Relaxed surfaces of Tl2Mo3O12 (R-3)

Miller indices refer to the conventional cell with roughly a = 9.7 Å, c = 25.0 Å. A slab's termination, or an adsorbate's site, needn't be the most stable one. Unless it was free, the lattice is the bulk crystal's, which may come from another functional.

A (01-12) slab (12 Mo, 48 O and 8 Tl atoms), relaxed in r2SCAN+U with the first 36 atoms held:
68
Lattice="9.5343 0 0 0 10.1753 0 0 0 28.5679" pbc="T T F"
Mo 2.694 6.006 9.536
Mo 2.073 0.944 9.586
O 5.581 8.981 10.109
O 9.298 4 10.343
O 0.719 0.166 10.398
O 1.802 7.219 10.452
O 3.286 4.762 10.646
O 3.133 1.641 10.815
Tl 4.767 3.164 10.997
O 6.512 4.514 11.03
Tl 0 8.366 11.071
O 6.165 1.42 11.158
Mo 8.199 4.733 11.516
Mo 6.126 9.868 11.53
O 8.546 6.456 11.638
O 7.759 9.352 11.936
O 5.031 9.532 12.879
O 1.056 8.678 12.984
O 8.479 3.981 13.083
O 4.503 3.127 13.188
O 1.775 3.307 14.131
O 0.988 6.203 14.428
Mo 3.408 2.79 14.536
Mo 1.335 7.926 14.55
O 3.369 1.064 14.908
Tl 0 4.293 14.996
O 3.022 8.144 15.036
Tl 4.767 9.495 15.069
O 6.401 0.843 15.251
O 6.248 7.897 15.421
O 7.732 5.44 15.614
O 8.815 2.318 15.668
O 0.236 8.659 15.723
O 3.953 3.678 15.957
Mo 7.461 1.539 16.481
Mo 6.84 6.652 16.53
O 5.772 3.041 6.098
O 9.157 7.693 6.347
O 6.424 7.735 7.149
O 5.621 0.512 7.358
Mo 6.091 2.242 7.547
Mo 8.103 7.222 7.581
O 8.164 5.422 7.761
O 7.864 2.37 7.927
Tl 4.829 8.822 8.076
Tl 9.478 3.763 8.181
O 1.615 5.253 8.351
O 1.467 2.201 8.484
O 3.965 6.858 8.642
O 2.965 9.903 8.65
O 5.07 2.993 8.806
O 8.609 8.012 9.093
O 0.923 4.662 16.966
O 4.469 9.68 17.261
O 6.57 2.757 17.412
O 5.569 5.8 17.426
O 8.069 0.284 17.585
O 7.919 7.406 17.712
Tl 0.056 8.901 17.889
Tl 4.701 3.844 17.994
O 1.675 0.122 18.132
O 1.355 7.244 18.327
Mo 3.444 0.252 18.518
Mo 1.422 5.441 18.486
O 3.913 1.982 18.716
O 3.103 4.931 18.914
O 0.365 4.951 19.709
O 3.757 9.625 19.966

A (01-12) slab with H2O added as an adsorbate (2 H, 12 Mo, 49 O and 8 Tl atoms), relaxed in r2SCAN+U with the first 19 atoms held:
71
Lattice="9.5343 0 0 0 10.1753 0 0 0 28.5679" pbc="T T F"
O 5.772 3.041 6.1
O 9.157 7.693 6.35
O 6.424 7.735 7.151
O 5.621 0.512 7.36
Mo 6.091 2.242 7.549
Mo 8.103 7.222 7.583
O 8.164 5.422 7.763
O 7.864 2.37 7.929
Tl 4.829 8.822 8.078
Tl 9.478 3.763 8.183
O 1.615 5.253 8.353
O 1.467 2.201 8.486
O 3.965 6.858 8.644
O 2.965 9.903 8.653
O 5.07 2.993 8.808
O 8.609 8.012 9.095
Mo 2.694 6.006 9.538
Mo 2.073 0.944 9.588
O 5.581 8.981 10.111
O 0.719 0.16 10.375
O 9.264 4.016 10.409
O 1.788 7.181 10.475
O 3.369 4.809 10.641
O 3.126 1.636 10.817
Tl 4.8 3.15 10.98
Tl 9.507 8.343 11.047
O 6.509 4.548 11.117
O 6.185 1.398 11.19
Mo 8.192 4.735 11.614
Mo 6.129 9.85 11.555
O 8.55 6.449 11.758
O 7.761 9.339 11.955
O 1.108 8.735 12.885
O 5.069 9.526 12.937
O 4.52 3.078 13.156
O 8.459 3.94 13.172
O 1.076 6.13 14.08
O 1.812 3.237 14.159
Mo 1.389 7.834 14.378
Mo 3.458 2.749 14.534
O 3.412 1.025 14.924
O 3.048 8.065 14.929
Tl 0.073 4.323 14.989
Tl 4.791 9.474 15.137
O 6.415 0.909 15.43
O 6.226 7.831 15.464
O 0.241 8.402 15.604
O 7.833 5.485 15.73
O 8.816 2.424 15.848
O 4.044 3.649 15.929
Mo 7.484 1.598 16.646
Mo 6.873 6.656 16.616
O 1.132 4.916 16.798
O 4.497 9.551 17.31
O 5.583 5.806 17.468
O 6.598 2.775 17.625
O 8.127 0.303 17.688
O 7.895 7.462 17.83
Tl 0.068 8.862 17.761
O 1.671 0.085 17.917
Tl 4.675 3.846 18.067
Mo 3.395 0.202 18.459
Mo 1.389 5.465 18.468
O 1.323 7.266 18.526
O 3.839 1.93 18.606
O 3.013 4.894 18.999
O 0.161 4.819 19.458
H 6.931 4.215 19.811
O 5.992 4.298 20.028
O 3.581 9.635 19.965
H 5.866 5.206 20.327

A (01-12) slab with H2O added as an adsorbate (2 H, 12 Mo, 49 O and 8 Tl atoms), relaxed in r2SCAN+U with the first 19 atoms held:
71
Lattice="9.5343 0 0 0 10.1753 0 0 0 28.5679" pbc="T T F"
O 5.772 3.041 6.1
O 9.157 7.693 6.35
O 6.424 7.735 7.151
O 5.621 0.512 7.36
Mo 6.091 2.242 7.549
Mo 8.103 7.222 7.583
O 8.164 5.422 7.763
O 7.864 2.37 7.929
Tl 4.829 8.822 8.078
Tl 9.478 3.763 8.183
O 1.615 5.253 8.353
O 1.467 2.201 8.486
O 3.965 6.858 8.644
O 2.965 9.903 8.653
O 5.07 2.993 8.808
O 8.609 8.012 9.095
Mo 2.694 6.006 9.538
Mo 2.073 0.944 9.588
O 5.581 8.981 10.111
O 0.727 0.155 10.387
O 9.273 3.994 10.42
O 1.786 7.184 10.464
O 3.367 4.812 10.644
O 3.13 1.638 10.81
Tl 4.809 3.158 10.968
Tl 9.505 8.335 11.046
O 6.528 4.535 11.147
O 6.159 1.389 11.239
Mo 8.215 4.72 11.635
Mo 6.123 9.834 11.57
O 8.584 6.433 11.775
O 7.764 9.333 11.954
O 1.138 8.637 12.875
O 5.082 9.479 12.956
O 4.419 3.191 13.121
O 8.493 3.948 13.198
O 1.707 3.345 14.155
Mo 3.359 2.84 14.488
O 0.953 6.275 14.49
Mo 1.321 7.998 14.503
O 3.346 1.117 14.842
O 2.995 8.245 15.014
Tl 9.516 4.361 15.105
Tl 4.738 9.554 15.165
O 6.332 0.938 15.364
O 0.15 8.871 15.505
O 7.673 5.518 15.635
O 6.075 7.873 15.715
O 8.697 2.424 15.853
O 3.945 3.737 15.894
Mo 7.362 1.608 16.634
Mo 6.889 6.665 16.708
O 0.707 4.628 17.159
O 4.458 9.9 17.359
O 1.63 7.374 17.52
O 1.638 0.45 17.646
O 6.462 2.777 17.627
O 7.985 0.32 17.675
O 5.752 5.772 17.735
O 8.099 7.429 17.743
Tl 0.107 9.051 17.722
Tl 4.628 3.908 17.983
Mo 1.481 5.772 18.292
Mo 3.241 0.456 18.433
O 3.73 2.141 18.842
O 3.091 5.151 18.791
O 0.535 6.004 19.701
O 3.069 9.697 19.86
O 0.433 8.77 20.002
H 0.397 7.797 20.13
H 1.368 9.032 20.165

A (01-12) slab with NH3 added as an adsorbate (3 H, 12 Mo, 1 N, 48 O and 8 Tl atoms), relaxed in r2SCAN+U with the first 19 atoms held:
72
Lattice="9.5343 0 0 0 10.1753 0 0 0 28.5679" pbc="T T F"
O 5.772 3.041 6.1
O 9.157 7.693 6.35
O 6.424 7.735 7.151
O 5.621 0.512 7.36
Mo 6.091 2.242 7.549
Mo 8.103 7.222 7.583
O 8.164 5.422 7.763
O 7.864 2.37 7.929
Tl 4.829 8.822 8.078
Tl 9.478 3.763 8.183
O 1.615 5.253 8.353
O 1.467 2.201 8.486
O 3.965 6.858 8.644
O 2.965 9.903 8.653
O 5.07 2.993 8.808
O 8.609 8.012 9.095
Mo 2.694 6.006 9.538
Mo 2.073 0.944 9.588
O 5.581 8.981 10.111
O 0.73 0.153 10.39
O 9.274 3.996 10.417
O 1.788 7.184 10.468
O 3.369 4.811 10.642
O 3.132 1.638 10.808
Tl 4.814 3.158 10.964
O 6.527 4.542 11.141
Tl 9.507 8.335 11.05
O 6.174 1.391 11.218
Mo 8.215 4.721 11.632
Mo 6.125 9.839 11.565
O 8.588 6.433 11.778
O 7.76 9.329 11.956
O 1.106 8.645 12.905
O 5.072 9.501 12.948
O 4.445 3.147 13.117
O 8.488 3.942 13.191
O 1.718 3.295 14.109
Mo 3.368 2.809 14.475
O 0.983 6.24 14.462
Mo 1.314 7.969 14.515
O 3.367 1.094 14.87
O 2.98 8.231 15.028
Tl 0.011 4.326 15.084
Tl 4.756 9.528 15.157
O 6.339 0.935 15.387
O 6.109 7.842 15.593
O 0.135 8.786 15.564
O 7.718 5.485 15.653
O 8.724 2.398 15.834
O 3.929 3.741 15.867
Mo 7.383 1.613 16.637
Mo 6.871 6.652 16.656
O 0.799 4.548 17.114
O 4.509 9.797 17.357
O 1.692 0.383 17.619
O 6.499 2.81 17.619
O 5.678 5.787 17.643
O 1.631 7.295 17.603
O 8.005 0.342 17.697
O 8.015 7.431 17.744
Tl 0.115 9.005 17.751
Tl 4.63 3.89 17.949
Mo 1.492 5.672 18.318
Mo 3.291 0.396 18.408
O 3.785 2.087 18.78
O 3.099 5.066 18.868
O 0.475 5.823 19.686
O 3.126 9.692 19.868
N 0.293 8.751 20.019
H 0.195 7.747 20.195
H 1.233 9.056 20.283
H 9.124 9.268 20.531

A (01-12) slab (12 Mo, 48 O and 8 Tl atoms), relaxed in r2SCAN+U with the first 19 atoms held:
68
Lattice="9.5343 0 0 0 10.1753 0 0 0 28.5679" pbc="T T F"
O 5.772 3.041 6.1
O 9.157 7.693 6.35
O 6.424 7.735 7.151
O 5.621 0.512 7.36
Mo 6.091 2.242 7.549
Mo 8.103 7.222 7.583
O 8.164 5.422 7.763
O 7.864 2.37 7.929
Tl 4.829 8.822 8.078
Tl 9.478 3.763 8.183
O 1.615 5.253 8.353
O 1.467 2.201 8.486
O 3.965 6.858 8.644
O 2.965 9.903 8.653
O 5.07 2.993 8.808
O 8.609 8.012 9.095
Mo 2.694 6.006 9.538
Mo 2.073 0.944 9.588
O 5.581 8.981 10.111
O 0.718 0.161 10.374
O 9.269 4.006 10.418
O 1.789 7.181 10.475
O 3.37 4.81 10.639
O 3.126 1.634 10.816
Tl 4.807 3.15 10.968
Tl 9.513 8.343 11.046
O 6.519 4.542 11.127
O 6.173 1.385 11.219
Mo 8.202 4.732 11.623
Mo 6.128 9.834 11.567
O 8.559 6.447 11.754
O 7.767 9.334 11.952
O 1.131 8.733 12.873
O 5.089 9.485 12.959
O 4.483 3.097 13.125
O 8.465 3.957 13.192
O 1.759 3.239 14.113
O 1.037 6.174 14.164
Mo 1.373 7.883 14.401
Mo 3.405 2.747 14.482
O 3.372 1.023 14.855
Tl 0.058 4.333 15.026
O 3.032 8.095 14.969
Tl 4.771 9.483 15.161
O 6.38 0.912 15.424
O 6.152 7.812 15.62
O 0.22 8.527 15.58
O 7.831 5.522 15.754
O 8.746 2.449 15.88
O 3.986 3.646 15.883
Mo 7.423 1.604 16.665
Mo 6.895 6.648 16.717
O 1.116 4.818 16.854
O 4.459 9.688 17.325
O 5.681 5.738 17.628
O 8.076 0.31 17.69
O 6.511 2.759 17.656
Tl 0.085 8.926 17.758
O 1.632 0.204 17.943
O 7.967 7.477 17.864
Tl 4.629 3.842 17.991
O 1.46 7.347 18.307
Mo 1.474 5.547 18.442
Mo 3.354 0.281 18.506
O 3.809 2.004 18.738
O 3.105 4.976 18.968
O 0.309 5.052 19.56
O 3.52 9.651 19.977
